Relaxed structures: bilayer MnPS3

The layers stand free in vacuum.

One layer alone (2 Mn, 2 P and 6 S atoms), relaxed in r2SCAN+rVV10:
10
Lattice="6.0503 0 0 -3.0251 5.2423 0 0 0 25.92" pbc="T T F"
S 0.029 0 14.597
S 2.973 1.701 14.596
S -0.052 3.542 14.596
P 1.992 0 15.119
Mn 5.017 1.747 16.217
Mn 1.991 3.495 16.217
P 1.992 0 17.315
S 3.955 0 17.838
S 1.011 1.701 17.837
S -2.015 3.541 17.837
